Relaxed structures from a DFT study of these cases:
- an O vacancy with added 2 F near the interface of amorphous HfO2 on amorphous InGaZn4O7
- an O vacancy near the interface of amorphous HfO2 on amorphous InGaZn4O7

They can include metastable forms and reference structures, such as a clean host or a free molecule. Learned potentials proposed many of the starting structures, and made any amorphous part.

A periodic cell (F2Ga11Hf40In11O156Zn44, charge +1, net moment 1 μB), relaxed in r2SCAN:
264
Lattice="11 0 0 0 11 0 0 0 26.5684" pbc="T T T"
O 4.393 8.598 0.12
O 10.946 7.099 0.565
O 2.947 6.46 0.668
In 1.419 2.516 0.855
O 6.745 8.941 0.943
O 9.702 9.464 0.902
Zn 0.107 10.783 1.039
Zn 7.344 7.095 1.134
O 1.885 9.983 1.232
O 6.165 5.543 1.327
Zn 5.927 1.763 1.446
O 1.265 4.473 1.492
Zn 2.859 8.362 1.45
O 5.17 10.973 1.502
In 7.976 10.461 1.632
O 10.825 1.544 2.03
Zn 4.41 5.993 1.989
Zn 3.308 0.055 2.086
Zn 10.147 7.891 2.203
O 7.774 1.407 2.327
O 2.598 1.837 2.461
O 5.354 3.231 2.522
Zn 5.508 9.105 2.537
O 8.877 4.088 2.676
Zn 6.901 4.336 2.699
Ga 9.272 2.326 2.807
O 8.406 7.225 2.797
O 4.187 7.779 2.872
Zn 1.446 5.138 3.254
O 3.439 5.371 3.597
O 7.015 9.92 3.596
Zn 0.965 1.808 3.714
In 3.714 3.18 3.738
O 0.086 6.474 3.662
O 10.243 9.142 3.925
O 3.945 10.557 3.95
In 9.027 5.674 4.126
Zn 5.738 0.195 4.387
O 9.939 1.838 4.537
O 1.698 3.48 4.466
O 2.151 8.351 4.533
Zn 8.195 8.692 4.521
O 7.066 4.848 4.603
Ga 3.551 6.996 4.627
Ga 0.382 7.917 4.785
Zn 10.137 10.901 4.764
O 5.019 2.039 5.011
O 1.251 0.279 5.067
Ga 2.717 10.015 5.145
Zn 6.381 3.32 5.482
O 8.25 7.149 5.679
O 5.015 7.374 5.686
O 10.033 4.909 5.872
Zn 1.041 4.64 5.959
Zn 6.484 6.129 6.053
O 8.845 10.29 6.092
Zn 9.547 3.017 6.151
O 2.365 6.096 6.152
O 5.948 10.806 6.374
Ga 1.17 1.329 6.624
O 0.077 7.881 6.595
O 7.743 2.362 6.705
Zn 4.665 1.306 6.773
O 5.345 4.499 6.829
Zn 5.274 8.934 6.816
Ga 7.645 0.442 6.895
O 3.228 9.475 6.874
O 0.443 2.962 6.997
In 9.444 6.502 7.319
O 2.839 1.113 7.362
Zn 3.697 5.321 7.403
Zn 10.161 9.486 7.398
Zn 2.008 7.688 7.519
O 0.041 0.251 7.628
O 7.599 5.515 8.001
In 6.502 3.678 8.422
O 6.24 8.356 8.418
O 5.189 2.016 8.52
Ga 2.633 10.468 8.476
O 7.676 0.22 8.703
O 2.623 4.218 8.739
O 3.488 6.921 8.705
Zn 0.576 3.799 8.834
O 10.634 5.492 8.769
O 9.401 8.285 8.804
O 1.448 9.074 8.869
Zn 3.233 2.405 9.186
Ga 0.118 0.926 9.348
Zn 5.777 0.519 9.599
In 6.678 6.519 9.577
O 4.159 10.299 9.626
O 1.931 0.803 9.745
O 10.151 2.45 9.704
Zn 4.533 8.357 9.655
In 7.746 9.354 9.832
O 5.296 4.959 10.039
Zn 8.348 1.446 10.265
In 3.219 5.58 10.35
O 7.241 3.112 10.396
Ga 10.166 6.083 10.397
In -0.001 8.967 10.387
O 10.085 10.836 10.366
F 1.339 3.243 10.692
O 8.39 6.069 10.905
O 6.298 8.075 10.936
O 3.955 2.183 11.049
O 6.993 0.049 11.08
O 0.505 7.056 11.147
Zn 5.467 3.392 11.348
In 3.299 0.109 11.531
O 3.776 7.406 11.471
O 9.02 8.841 11.53
Zn 8.226 4.246 11.595
Zn 10.732 2.447 11.674
F 10.393 4.582 11.691
O 1.558 9.914 11.941
Zn 2.132 8.095 12.13
O 2.456 4.954 12.242
Zn 9.329 10.657 12.221
O 9.042 1.631 12.293
Zn 2.602 2.878 12.327
Zn 8.237 7.417 12.546
Ga 5.199 8.068 12.528
O 4.743 9.857 12.565
Zn 6.41 10.861 12.913
O 0.974 1.87 13.033
Zn 0.705 5.616 13.079
O 5.168 4.023 13.194
O 6.481 7.029 13.416
O 3.706 0.987 13.483
O 8.22 4.146 13.516
O 1.46 7.317 13.736
Zn 1.027 10.939 13.72
O 6.549 1.651 13.819
Zn 3.571 5.05 13.849
O 9.572 6.716 13.842
Ga 8.277 2.314 13.866
O 10.192 10.055 13.869
Zn 6.507 5.098 13.987
O 7.163 9.603 14.248
Zn 10.737 8.206 14.282
O 2.915 3.228 14.38
O 10.984 4.395 14.551
O 4.486 8.234 14.638
Zn 4.077 10.316 14.571
Hf 4.786 2.249 14.67
O 2.183 9.836 14.939
Hf 1.093 2.75 14.994
O 9.337 1.588 15.183
Hf 9.306 5.314 15.315
Hf 2.574 7.798 15.427
Hf 8.73 10.359 15.354
O 3.053 5.827 15.526
Hf 6.498 7.874 15.496
O 7.286 5.933 15.592
O 0.934 0.944 15.692
O 4.758 0.735 16.038
O 5.071 3.833 16.03
O 0.622 7.992 16.122
O 8.451 8.376 16.097
O 8.22 3.8 16.206
O 7.533 0.504 16.522
O 10.218 10.04 16.628
O 1.833 3.361 16.822
Hf 1.291 10.33 16.886
O 5.392 6.596 17
O 5.84 9.138 16.957
O 9.829 6.054 17.108
Hf 8.756 2.094 17.203
Hf 3.384 4.665 17.184
O 2.889 8.79 17.217
Hf 6.609 4.734 17.354
Hf 10.076 8.065 17.434
Hf 5.847 0.092 17.649
O 1.972 0.709 18.13
O 10.258 3.537 18.051
Hf 4.483 7.944 18.182
O 10.163 1.054 18.311
O 7.248 2.872 18.298
O 3.009 6.257 18.394
Hf 0.921 2.314 18.513
O 4.914 4.273 18.52
O 0.308 9.402 18.643
O 7.698 5.824 18.743
O 8.746 8.655 18.92
O 7.507 0.283 18.987
O 4.761 9.882 18.974
O 5.104 1.494 19.217
O 2.337 3.807 19.231
Hf 9.579 5.109 19.186
O 0.301 6.84 19.347
Hf 9.366 10.6 19.565
O 5.63 7.411 19.831
Hf 4.197 3.223 20.097
Hf 1.848 5.672 20.123
Hf 7.213 1.976 20.27
Hf 7.666 7.654 20.287
O 8.65 3.618 20.368
Hf 1.059 8.756 20.363
O 0.64 1.993 20.528
O 2.404 10.287 20.594
Hf 4.365 10.957 20.567
O 10.948 4.66 20.74
O 2.727 7.566 20.707
O 8.973 1.11 20.852
O 8.968 6.369 20.979
O 5.916 3.388 21.118
O 10.883 10.332 21.061
O 3.344 1.655 21.203
O 3.606 5.005 21.207
O 8.36 9.499 21.292
O 6.182 0.505 21.423
Hf 10.011 2.724 21.568
Hf 4.701 7.353 21.669
Hf 1.585 0.699 21.849
O 4.724 9.422 21.899
O 10.972 7.962 22.056
O 6.721 7.958 22.154
O 1.409 5.899 22.335
Hf 10.24 5.884 22.492
O 5.791 5.859 22.644
O 7.9 2.533 22.724
Hf 6.634 10.008 22.68
Hf 9.928 9.821 22.865
O 10.849 1.155 22.961
O 1.795 3.232 22.995
Hf 6.543 4.03 22.964
O 1.579 9.724 23.058
O 10.346 3.923 23.201
Hf 2.992 4.684 23.158
O 3.592 7.223 23.376
Hf 1.57 7.699 23.443
O 8.291 5.405 23.532
O 4.648 3.461 23.637
O 8.313 10.842 23.573
O 2.37 0.956 23.814
O 8.879 8.193 23.757
Hf 7.118 7.063 24.099
O 5.754 0.601 24.231
Hf 0.58 2.454 24.487
O 10.993 6.707 24.484
O 6.104 8.881 24.497
Hf 7.756 1.433 24.665
Hf 4.048 1.839 24.803
O 10.754 9.676 24.796
Zn 9.15 4.084 24.866
O 2.484 5.623 24.89
O 7.154 3.508 25.023
O 9.534 2.134 25.123
Hf 1.837 10.399 25.089
O 5.61 6.091 25.253
O 2.154 8.369 25.274
Hf 3.908 7.123 25.492
O 2.462 2.86 25.636
O 0.027 4.074 25.738
Hf 9.857 8.071 25.659
O 3.699 0.019 25.759
O 8.171 7.014 25.924
O 0.783 0.898 26.041
Hf 5.58 10.147 26.069
O 7.321 0.33 26.327
Zn 5.929 4.429 26.29
O 5.221 2.602 26.352
Hf 1.1 5.637 26.421

A periodic cell (F2Ga11Hf40In11O156Zn44), relaxed in r2SCAN:
264
Lattice="11 0 0 0 11 0 0 0 26.5684" pbc="T T T"
O 4.362 8.625 0.092
O 10.946 7.111 0.515
O 2.93 6.463 0.638
In 1.393 2.518 0.847
O 6.734 8.956 0.878
O 9.678 9.475 0.851
Zn 7.26 7.084 1.04
Zn 0.096 10.779 1.024
O 6.118 5.514 1.322
Zn 2.798 8.361 1.345
Zn 5.851 1.793 1.416
O 1.814 9.957 1.426
O 1.271 4.483 1.475
O 5.14 10.981 1.459
In 7.951 10.493 1.556
Zn 4.353 5.956 1.947
Zn 3.288 0.071 2.05
O 10.786 1.546 2.021
Zn 10.128 7.899 2.114
O 7.709 1.409 2.33
Zn 5.463 9.175 2.436
O 2.538 1.824 2.477
O 5.29 3.201 2.602
O 8.835 4.065 2.584
Zn 6.841 4.289 2.674
O 8.388 7.208 2.687
Ga 9.227 2.306 2.777
O 4.181 7.801 2.784
Zn 1.408 5.167 3.23
O 7.003 9.931 3.541
O 3.377 5.436 3.639
O 0.058 6.525 3.585
Zn 0.9 1.775 3.725
In 3.636 3.172 3.761
O 10.182 9.205 3.873
O 3.984 10.504 3.874
In 8.973 5.634 4.002
Zn 8.12 8.575 4.281
Zn 5.759 0.227 4.359
O 1.621 3.492 4.428
O 9.873 1.81 4.525
Ga 3.625 7.131 4.469
O 7.05 4.709 4.601
Ga 0.335 7.981 4.685
O 2.148 8.355 4.688
Zn 9.999 10.887 4.838
O 4.868 1.966 5.062
Ga 2.716 10.095 5.08
O 1.257 0.344 5.166
Zn 6.26 3.225 5.483
O 8.114 7.1 5.486
O 9.957 4.873 5.743
O 4.982 7.36 5.656
Zn 0.945 4.568 5.937
Zn 6.403 6.025 5.985
Zn 9.477 3.001 6.116
O 8.95 10.304 6.343
O 6.094 10.85 6.334
O 2.21 5.926 6.437
O 10.857 7.846 6.439
Zn 5.433 8.987 6.612
Ga 1.098 1.38 6.743
O 3.538 9.941 6.736
Zn 4.532 1.079 6.776
O 7.743 2.305 6.763
O 5.336 4.413 6.859
O 0.33 3.007 7.035
Ga 7.703 0.416 7.072
In 9.305 6.463 7.092
Zn 3.705 5.24 7.466
O 2.716 1.282 7.633
Zn 1.404 7.202 7.587
Zn 10.343 9.451 7.555
O 0.027 0.3 7.777
O 7.588 5.459 7.835
O 6.408 8.364 8.152
O 5.197 1.977 8.428
In 6.654 3.517 8.377
Ga 2.663 10.386 8.362
O 1.422 8.897 8.483
O 10.851 5.787 8.586
O 9.353 8.071 8.729
Zn 0.649 4.002 8.853
O 4.297 6.556 8.858
O 7.598 0.153 8.963
O 2.613 4.306 8.985
Zn 3.391 2.545 9.101
Zn 4.62 8.393 9.312
In 6.461 6.284 9.361
Zn 5.677 0.462 9.514
Ga 0.191 0.814 9.537
O 4.204 10.229 9.489
In 7.74 9.115 9.642
O 1.868 0.108 9.931
O 8.013 3.204 9.937
Ga 9.957 6.698 9.932
O 0.127 2.54 9.994
O 5.505 4.489 10.213
O 10.24 10.497 10.386
Zn 7.967 1.427 10.587
In 3.53 5.543 10.579
F 2.698 7.823 10.62
O 6.076 7.891 10.589
In 0.91 9.137 10.588
O 8.336 6.243 10.725
O 3.597 2.162 11.016
O 10.976 7.398 11.247
O 6.155 1.046 11.326
Zn 8.363 4.402 11.384
Zn 5.43 2.94 11.519
In 3.456 0.095 11.56
F 10.432 4.575 11.627
O 8.131 9.206 11.665
Zn 10.635 2.572 11.848
O 2.174 4.86 12.085
Zn 9.402 10.551 12.139
O 9.013 1.54 12.259
Zn 2.405 2.934 12.297
Ga 5.55 7.875 12.327
O 4.682 9.485 12.343
O 1.85 9.919 12.311
O 4.18 6.603 12.381
Zn 8.514 7.478 12.468
Zn 0.592 6.016 12.627
Zn 2.976 8.299 12.698
O 0.937 1.861 13.048
Zn 6.103 10.946 13.064
O 5.183 3.932 13.219
O 8.234 4.179 13.33
O 6.766 7.113 13.429
O 4.122 0.747 13.524
Zn 3.534 5.16 13.668
O 9.763 6.693 13.749
O 1.606 7.379 13.716
Zn 6.535 5.136 13.824
O 10.179 9.994 13.804
Ga 8.31 2.39 13.86
Zn 1.003 10.938 13.85
O 6.628 1.731 14.044
O 2.953 3.153 14.267
Zn 10.878 8.23 14.284
O 6.976 9.738 14.361
Hf 4.838 2.324 14.739
O 10.818 4.218 14.721
O 4.424 8.331 14.874
Hf 1.131 2.784 15.019
Zn 4.06 10.325 14.952
O 9.324 1.53 15.132
O 2.141 9.813 15.104
Hf 9.294 5.349 15.292
Hf 8.682 10.386 15.301
O 3.044 5.757 15.485
O 7.224 5.91 15.55
Hf 6.447 7.89 15.51
Hf 2.531 7.712 15.582
O 0.94 0.971 15.697
O 8.431 8.361 16.014
O 5.071 3.846 16.091
O 8.21 3.792 16.12
O 0.58 7.835 16.14
O 4.747 0.807 16.173
O 10.236 9.994 16.515
O 7.599 0.474 16.612
O 1.89 3.362 16.821
O 5.367 6.611 17.013
O 5.887 9.145 17.046
Hf 1.264 10.369 16.965
O 9.752 6.059 17.118
Hf 8.784 2.125 17.155
Hf 3.404 4.691 17.192
Hf 6.611 4.747 17.333
O 2.82 8.823 17.347
Hf 10.005 8.087 17.393
Hf 5.885 0.114 17.717
O 10.252 3.55 18.055
O 1.979 0.761 18.155
Hf 4.486 7.99 18.206
O 10.177 1.039 18.256
O 7.283 2.883 18.277
O 2.981 6.293 18.354
Hf 0.919 2.361 18.519
O 4.929 4.317 18.545
O 0.226 9.427 18.64
O 7.664 5.848 18.746
O 8.685 8.692 18.874
O 4.754 9.921 19.005
O 7.479 0.29 19.07
O 2.331 3.845 19.229
Hf 9.55 5.137 19.181
O 5.119 1.534 19.251
O 0.302 6.872 19.347
Hf 9.355 10.625 19.554
O 5.605 7.423 19.835
Hf 4.201 3.259 20.101
Hf 1.832 5.704 20.111
Hf 7.21 2.009 20.306
Hf 7.641 7.684 20.263
Hf 1.044 8.779 20.348
O 8.638 3.661 20.371
O 0.626 2.024 20.512
O 2.386 10.32 20.569
Hf 4.35 10.998 20.588
O 10.933 4.685 20.731
O 2.717 7.59 20.689
O 8.994 1.148 20.831
O 8.978 6.424 20.924
O 10.874 10.359 21.043
O 5.906 3.436 21.122
O 3.323 1.694 21.2
O 3.587 5.035 21.209
O 8.354 9.52 21.276
O 6.162 0.54 21.454
Hf 10.007 2.764 21.561
Hf 4.676 7.374 21.673
Hf 1.568 0.731 21.833
O 4.702 9.448 21.897
O 10.953 7.998 22.043
O 6.704 7.979 22.132
O 1.391 5.93 22.318
Hf 10.205 5.907 22.467
O 7.858 2.542 22.669
O 5.737 5.891 22.67
Hf 6.601 10.028 22.688
Hf 9.882 9.874 22.83
O 10.82 1.16 22.935
O 1.722 3.247 22.946
Hf 6.539 4.069 22.977
O 1.61 9.739 23.017
Hf 2.943 4.67 23.137
O 10.297 3.952 23.206
O 8.265 5.478 23.427
O 3.565 7.293 23.373
Hf 1.539 7.721 23.432
O 4.613 3.482 23.635
O 8.274 10.881 23.552
O 2.326 1.001 23.796
O 8.835 8.248 23.75
Hf 7.097 7.074 24.071
O 5.702 0.6 24.24
Hf 0.524 2.464 24.477
O 10.956 6.719 24.451
O 6.061 8.889 24.479
Hf 7.747 1.503 24.638
O 10.745 9.689 24.74
Hf 4.029 1.888 24.851
Zn 9.123 4.137 24.894
O 2.456 5.658 24.853
O 7.168 3.572 24.976
Hf 1.808 10.427 25.012
O 9.53 2.092 25.101
O 5.596 6.122 25.269
O 2.111 8.399 25.276
Hf 3.898 7.149 25.455
O 2.367 2.911 25.599
Hf 9.836 8.089 25.609
O 10.961 4.096 25.747
O 3.634 0.029 25.759
O 8.176 6.989 25.886
Hf 5.544 10.191 26.016
O 0.78 0.884 26.053
Zn 5.881 4.393 26.245
O 7.28 0.38 26.298
O 5.078 2.609 26.379
Hf 1.079 5.63 26.383

A periodic cell (F2Ga11Hf40In11O156Zn44), relaxed in HSE06:
264
Lattice="11 0 0 0 11 0 0 0 26.5684" pbc="T T T"
O 4.366 8.629 0.069
O 10.945 7.111 0.506
O 2.928 6.472 0.619
In 1.403 2.522 0.84
O 6.738 8.954 0.867
O 9.681 9.478 0.856
Zn 7.266 7.075 1.028
Zn 0.104 10.787 1.02
O 6.111 5.511 1.315
Zn 2.802 8.374 1.314
Zn 5.859 1.787 1.398
O 1.817 9.966 1.431
O 5.134 10.979 1.441
O 1.276 4.484 1.453
In 7.95 10.488 1.532
Zn 4.348 5.977 1.933
O 10.804 1.563 2.014
Zn 3.287 0.082 2.057
Zn 10.131 7.889 2.114
O 7.739 1.394 2.295
Zn 5.47 9.188 2.42
O 2.545 1.841 2.464
O 5.303 3.178 2.607
O 8.83 4.058 2.602
Zn 6.833 4.297 2.677
O 8.396 7.186 2.683
Ga 9.237 2.303 2.761
O 4.181 7.819 2.766
Zn 1.419 5.168 3.21
O 7.007 9.929 3.531
O 3.387 5.448 3.629
O 0.061 6.518 3.595
Zn 0.909 1.786 3.723
In 3.646 3.172 3.745
O 10.186 9.195 3.887
O 3.977 10.511 3.88
In 8.973 5.623 4.008
Zn 8.124 8.553 4.251
Zn 5.751 0.212 4.375
O 1.642 3.501 4.413
Ga 3.638 7.149 4.444
O 9.876 1.805 4.508
O 7.043 4.718 4.599
Ga 0.336 7.969 4.694
O 2.149 8.351 4.69
Zn 9.989 10.884 4.839
O 4.862 1.986 5.067
Ga 2.713 10.091 5.083
O 1.271 0.353 5.164
Zn 6.257 3.24 5.503
O 8.126 7.092 5.484
O 4.985 7.373 5.636
O 9.95 4.867 5.744
Zn 0.945 4.553 5.933
Zn 6.4 6.035 5.976
Zn 9.484 2.986 6.107
O 6.089 10.857 6.341
O 10.851 7.84 6.445
O 8.956 10.341 6.363
O 2.197 5.902 6.473
Zn 5.413 8.989 6.634
Ga 1.113 1.368 6.747
O 3.526 9.936 6.737
Zn 4.535 1.101 6.779
O 7.742 2.309 6.773
O 5.35 4.428 6.883
O 0.335 2.989 7.026
Ga 7.691 0.424 7.086
In 9.302 6.451 7.09
Zn 3.701 5.237 7.494
O 2.725 1.275 7.64
Zn 1.383 7.19 7.603
Zn 10.33 9.446 7.557
O 0.069 0.274 7.782
O 7.593 5.469 7.861
O 6.384 8.361 8.174
O 5.207 1.988 8.434
In 6.659 3.524 8.386
Ga 2.666 10.378 8.368
O 1.439 8.886 8.502
O 10.828 5.78 8.588
O 9.335 8.069 8.724
Zn 0.649 3.996 8.857
O 4.294 6.546 8.891
O 7.591 0.135 8.969
O 2.616 4.292 9.013
Zn 3.393 2.532 9.119
In 6.448 6.282 9.365
Zn 4.615 8.386 9.36
Zn 5.673 0.469 9.517
Ga 0.212 0.799 9.536
O 4.207 10.229 9.49
In 7.728 9.101 9.64
O 1.885 0.105 9.938
O 7.999 3.2 9.94
Ga 9.948 6.711 9.926
O 0.118 2.522 9.985
O 5.509 4.491 10.227
O 10.269 10.491 10.394
Zn 7.96 1.425 10.587
In 3.546 5.523 10.596
F 2.714 7.84 10.637
O 6.088 7.871 10.606
In 0.924 9.136 10.59
O 8.342 6.244 10.728
O 3.596 2.142 11.034
O 10.994 7.394 11.224
O 6.155 1.047 11.326
Zn 8.375 4.407 11.375
Zn 5.425 2.933 11.531
In 3.456 0.085 11.57
F 10.439 4.556 11.638
O 8.147 9.193 11.644
Zn 10.635 2.551 11.841
O 2.187 4.856 12.09
Zn 9.411 10.532 12.134
O 9.01 1.526 12.257
Zn 2.418 2.93 12.318
Ga 5.539 7.867 12.334
O 4.682 9.48 12.334
O 1.85 9.925 12.311
O 4.177 6.599 12.385
Zn 8.495 7.466 12.471
Zn 0.603 6.027 12.608
Zn 2.975 8.305 12.711
O 0.936 1.87 13.057
Zn 6.09 10.952 13.07
O 5.174 3.93 13.232
O 8.225 4.167 13.323
O 6.752 7.113 13.44
O 4.128 0.738 13.532
Zn 3.528 5.163 13.682
O 1.603 7.381 13.724
Ga 8.302 2.382 13.847
Zn 6.541 5.127 13.833
O 9.757 6.689 13.755
O 10.171 9.991 13.813
Zn 0.995 10.938 13.856
O 6.621 1.736 14.044
O 2.95 3.145 14.285
Zn 10.868 8.223 14.292
O 6.976 9.742 14.363
Hf 4.834 2.325 14.745
O 10.802 4.206 14.75
O 4.412 8.331 14.875
Hf 1.122 2.781 15.025
Zn 4.051 10.329 14.976
O 9.299 1.532 15.133
O 2.133 9.816 15.115
Hf 9.291 5.351 15.306
Hf 8.674 10.392 15.306
O 3.031 5.763 15.5
Hf 6.443 7.896 15.51
O 7.225 5.915 15.556
Hf 2.522 7.717 15.588
O 0.921 0.972 15.701
O 8.426 8.368 16.014
O 8.199 3.805 16.136
O 5.063 3.85 16.096
O 0.574 7.854 16.149
O 4.747 0.814 16.182
O 10.222 10.001 16.523
O 7.597 0.476 16.622
O 1.88 3.359 16.825
O 5.373 6.618 17.013
O 5.877 9.151 17.04
Hf 1.249 10.369 16.966
O 9.753 6.07 17.13
Hf 8.776 2.132 17.155
Hf 3.395 4.686 17.196
Hf 6.601 4.751 17.335
O 2.819 8.818 17.35
Hf 9.992 8.099 17.392
Hf 5.885 0.117 17.721
O 10.246 3.549 18.051
O 1.961 0.762 18.152
Hf 4.489 7.995 18.203
O 10.163 1.048 18.262
O 7.278 2.882 18.278
O 2.987 6.291 18.358
Hf 0.91 2.363 18.518
O 4.92 4.312 18.543
O 0.212 9.433 18.64
O 7.657 5.848 18.751
O 8.68 8.696 18.876
O 4.756 9.922 19.004
O 7.474 0.289 19.076
O 2.333 3.846 19.217
Hf 9.53 5.122 19.186
O 5.117 1.53 19.255
O 0.334 6.9 19.374
Hf 9.352 10.628 19.555
O 5.607 7.434 19.836
Hf 4.196 3.257 20.1
Hf 1.842 5.711 20.107
Hf 7.204 2.004 20.307
Hf 7.643 7.683 20.26
Hf 1.042 8.774 20.344
O 8.635 3.655 20.369
O 0.623 2.027 20.511
O 2.388 10.317 20.572
Hf 4.348 10.997 20.585
O 10.928 4.689 20.718
O 2.722 7.591 20.696
O 8.989 1.148 20.83
O 8.986 6.424 20.909
O 10.872 10.355 21.04
O 5.901 3.434 21.116
O 3.318 1.688 21.189
O 3.579 5.021 21.205
O 8.357 9.518 21.275
O 6.155 0.538 21.452
Hf 10.004 2.756 21.559
Hf 4.68 7.388 21.672
Hf 1.564 0.728 21.824
O 4.71 9.45 21.897
O 10.953 8 22.045
O 6.708 7.98 22.126
O 1.388 5.932 22.311
Hf 10.213 5.904 22.449
O 7.85 2.542 22.661
O 5.736 5.899 22.666
Hf 6.608 10.028 22.682
Hf 9.883 9.869 22.827
O 10.824 1.167 22.927
O 1.723 3.255 22.956
Hf 6.537 4.075 22.965
O 1.599 9.742 23.012
Hf 2.942 4.676 23.132
O 10.295 3.955 23.189
O 8.264 5.485 23.409
O 3.56 7.287 23.364
Hf 1.536 7.723 23.425
O 8.277 10.883 23.545
O 4.609 3.491 23.63
O 2.325 1.002 23.783
O 8.833 8.259 23.753
Hf 7.102 7.077 24.065
O 5.708 0.605 24.234
O 10.958 6.725 24.443
Hf 0.525 2.467 24.473
O 6.067 8.894 24.464
Hf 7.745 1.505 24.624
O 10.75 9.685 24.736
Hf 4.028 1.891 24.841
O 2.455 5.666 24.845
Zn 9.123 4.136 24.875
O 7.167 3.575 24.956
Hf 1.809 10.434 24.996
O 9.526 2.102 25.088
O 5.597 6.134 25.26
O 2.117 8.407 25.26
Hf 3.896 7.152 25.439
O 2.369 2.905 25.598
Hf 9.839 8.09 25.603
O 3.638 0.03 25.733
O 10.966 4.1 25.731
O 8.184 6.985 25.875
O 0.785 0.89 26.042
Hf 5.546 10.194 26.003
Zn 5.879 4.397 26.227
O 7.279 0.377 26.283
O 5.08 2.61 26.364
Hf 1.077 5.632 26.368
